Relaxed structures: Fm-3m NdN(100) on Fm-3m CaSe(100)

5 cells of NdN(100) on 4 of CaSe(100), with [031] along [011]; the film is strained by +2.9% and +2.9% in the plane and −1.4% along its normal. The learned potential PET-MAD placed the film on the substrate, for up to three pairs of terminations. DFT then relaxed up to 6 Å on each side of the interface, with the rest of the substrate held and the rest of the film rigid, and the same atoms of each slab alone.

The interface (28 Ca, 45 N, 45 Nd and 28 Se atoms), relaxed in r2SCAN+rVV10:
146
Lattice="8.3727 0 0 0 8.3727 0 0 0 56" pbc="T T F"
Se 2.094 2.092 7.309
Se 6.28 2.092 7.309
Se 2.094 6.279 7.309
Se 6.28 6.279 7.309
Ca 0.001 4.185 7.421
Ca 4.187 4.185 7.421
Ca 0.001 8.372 7.421
Ca 4.187 8.372 7.421
Se 4.185 -0.001 10.316
Se 8.371 -0.001 10.316
Ca 2.094 2.093 10.275
Ca 6.28 2.093 10.275
Se 4.185 4.186 10.316
Se 8.371 4.186 10.316
Ca 2.094 6.279 10.275
Ca 6.28 6.279 10.275
Ca 0 0 13.254
Ca 4.186 0 13.254
Se 2.093 2.093 13.254
Se 6.279 2.093 13.254
Ca 0 4.186 13.254
Ca 4.186 4.186 13.254
Se 2.093 6.279 13.254
Se 6.279 6.279 13.254
Se 0 0 16.214
Se 4.186 0 16.214
Ca 2.093 2.093 16.214
Ca 6.279 2.093 16.214
Se 0 4.186 16.214
Se 4.186 4.186 16.214
Ca 2.093 6.279 16.214
Ca 6.279 6.279 16.214
Ca 0 0 19.174
Ca 4.186 0 19.174
Se 2.093 2.093 19.174
Se 6.279 2.093 19.174
Ca 0 4.186 19.174
Ca 4.186 4.186 19.174
Se 2.093 6.279 19.174
Se 6.279 6.279 19.174
Ca 2.112 2.069 22.112
Se 0 4.183 22.094
Se 4.188 4.184 22.132
Se 0.011 8.369 22.119
Se 4.186 0.004 22.175
Ca 6.258 2.073 22.156
Ca 2.124 6.288 22.161
Ca 6.261 6.308 22.159
Ca 8.332 4.106 24.923
Se 2.063 2.065 25.047
Ca 4.086 4.194 25.049
Ca 0.108 8.285 25.015
Se 6.309 6.326 25.119
Se 6.278 2.133 25.15
Se 2.112 6.226 25.175
Ca 4.265 0.144 25.363
N 4.446 0.512 28.097
Nd 1.916 1.595 28.152
Nd 5.43 3.285 28.234
Nd 3.691 6.499 28.215
Nd 6.924 8.158 28.233
N 8.004 2.657 28.324
N 3.109 4.072 28.262
Nd 0.239 4.992 28.295
N 0.941 7.635 28.28
N 6.205 5.691 28.415
Nd 4.465 0.734 30.634
N 3.633 6.587 30.639
N 6.946 8.268 30.639
N 2.01 1.577 30.659
Nd 7.839 2.386 30.68
N 5.36 3.18 30.658
Nd 2.82 4.047 30.659
N 0.341 4.965 30.655
Nd 1.161 7.451 30.665
Nd 6.147 5.77 30.753
N 4.494 0.733 33.226
Nd 1.982 1.57 33.226
N 7.843 2.407 33.226
Nd 5.331 3.244 33.226
N 2.819 4.082 33.226
Nd 0.307 4.919 33.226
N 6.168 5.756 33.226
Nd 3.656 6.593 33.226
N 1.145 7.431 33.226
Nd 7.006 8.268 33.226
Nd 4.494 0.733 35.762
N 1.982 1.57 35.762
Nd 7.843 2.407 35.762
N 5.331 3.244 35.762
Nd 2.819 4.082 35.762
N 0.307 4.919 35.762
Nd 6.168 5.756 35.762
N 3.656 6.593 35.762
Nd 1.145 7.431 35.762
N 7.006 8.268 35.762
N 4.494 0.733 38.298
Nd 1.982 1.57 38.298
N 7.843 2.407 38.298
Nd 5.331 3.244 38.298
N 2.819 4.082 38.298
Nd 0.307 4.919 38.298
N 6.168 5.756 38.298
Nd 3.656 6.593 38.298
N 1.145 7.431 38.298
Nd 7.006 8.268 38.298
Nd 4.494 0.733 40.835
N 1.982 1.57 40.835
Nd 7.843 2.407 40.835
N 5.331 3.244 40.835
Nd 2.819 4.082 40.835
N 0.307 4.919 40.835
Nd 6.168 5.756 40.835
N 3.656 6.593 40.835
Nd 1.145 7.431 40.835
N 7.006 8.268 40.835
N 4.494 0.733 43.371
Nd 1.982 1.57 43.371
N 7.843 2.407 43.371
Nd 5.331 3.244 43.371
N 2.819 4.082 43.371
Nd 0.307 4.919 43.371
N 6.168 5.756 43.371
Nd 3.656 6.593 43.371
N 1.145 7.431 43.371
Nd 7.006 8.268 43.371
Nd 4.497 0.732 45.986
Nd 7.846 2.406 45.986
Nd 2.822 4.081 45.986
Nd 6.172 5.755 45.986
Nd 1.148 7.43 45.986
N 1.98 1.571 46.076
N 5.329 3.245 46.076
N 0.305 4.92 46.076
N 3.655 6.594 46.076
N 7.004 8.269 46.076
N 4.498 0.725 48.413
N 7.847 2.4 48.413
N 2.824 4.074 48.413
N 6.173 5.749 48.413
N 1.149 7.423 48.413
Nd 1.984 1.568 48.51
Nd 5.333 3.243 48.51
Nd 0.309 4.917 48.51
Nd 3.658 6.592 48.51
Nd 7.007 8.266 48.51

The strained slab of Fm-3m NdN(100) alone (45 N and 45 Nd atoms), relaxed in r2SCAN+rVV10:
90
Lattice="8.3727 0 0 0 8.3727 0 0 0 33.6" pbc="T T F"
Nd 1.96 1.535 6.722
Nd 5.31 3.21 6.722
Nd 0.286 4.884 6.722
Nd 3.635 6.558 6.722
Nd 6.984 8.233 6.722
N 4.575 0.809 6.799
N 7.924 2.485 6.799
N 2.901 4.158 6.799
N 6.249 5.833 6.799
N 1.226 7.508 6.799
N 1.988 1.565 9.131
N 5.337 3.24 9.131
N 0.313 4.914 9.131
N 3.662 6.589 9.131
N 7.011 8.263 9.131
Nd 4.49 0.719 9.177
Nd 7.839 2.393 9.177
Nd 2.816 4.068 9.177
Nd 6.165 5.742 9.177
Nd 1.141 7.417 9.177
N 4.501 0.73 11.73
Nd 1.989 1.567 11.73
N 7.85 2.404 11.73
Nd 5.338 3.241 11.73
N 2.826 4.079 11.73
Nd 0.315 4.916 11.73
N 6.175 5.753 11.73
Nd 3.664 6.591 11.73
N 1.152 7.428 11.73
Nd 7.013 8.265 11.73
Nd 4.501 0.73 14.266
N 1.989 1.567 14.266
Nd 7.85 2.404 14.266
N 5.338 3.241 14.266
Nd 2.826 4.079 14.266
N 0.315 4.916 14.266
Nd 6.175 5.753 14.266
N 3.664 6.591 14.266
Nd 1.152 7.428 14.266
N 7.013 8.265 14.266
N 4.501 0.73 16.802
Nd 1.989 1.567 16.802
N 7.85 2.404 16.802
Nd 5.338 3.241 16.802
N 2.826 4.079 16.802
Nd 0.315 4.916 16.802
N 6.175 5.753 16.802
Nd 3.664 6.591 16.802
N 1.152 7.428 16.802
Nd 7.013 8.265 16.802
Nd 4.501 0.73 19.338
N 1.989 1.567 19.338
Nd 7.85 2.404 19.338
N 5.338 3.241 19.338
Nd 2.826 4.079 19.338
N 0.315 4.916 19.338
Nd 6.175 5.753 19.338
N 3.664 6.591 19.338
Nd 1.152 7.428 19.338
N 7.013 8.265 19.338
N 4.501 0.73 21.874
Nd 1.989 1.567 21.874
N 7.85 2.404 21.874
Nd 5.338 3.241 21.874
N 2.826 4.079 21.874
Nd 0.315 4.916 21.874
N 6.175 5.753 21.874
Nd 3.664 6.591 21.874
N 1.152 7.428 21.874
Nd 7.013 8.265 21.874
Nd 4.504 0.729 24.49
Nd 7.853 2.403 24.49
Nd 2.83 4.078 24.49
Nd 6.179 5.752 24.49
Nd 1.155 7.427 24.49
N 1.987 1.568 24.58
N 5.336 3.243 24.58
N 0.313 4.917 24.58
N 3.662 6.592 24.58
N 7.011 8.266 24.58
N 4.505 0.722 26.917
N 7.854 2.397 26.917
N 2.831 4.071 26.917
N 6.18 5.746 26.917
N 1.156 7.42 26.917
Nd 1.991 1.565 27.013
Nd 5.34 3.24 27.013
Nd 0.316 4.914 27.013
Nd 3.665 6.589 27.013
Nd 7.014 8.263 27.013
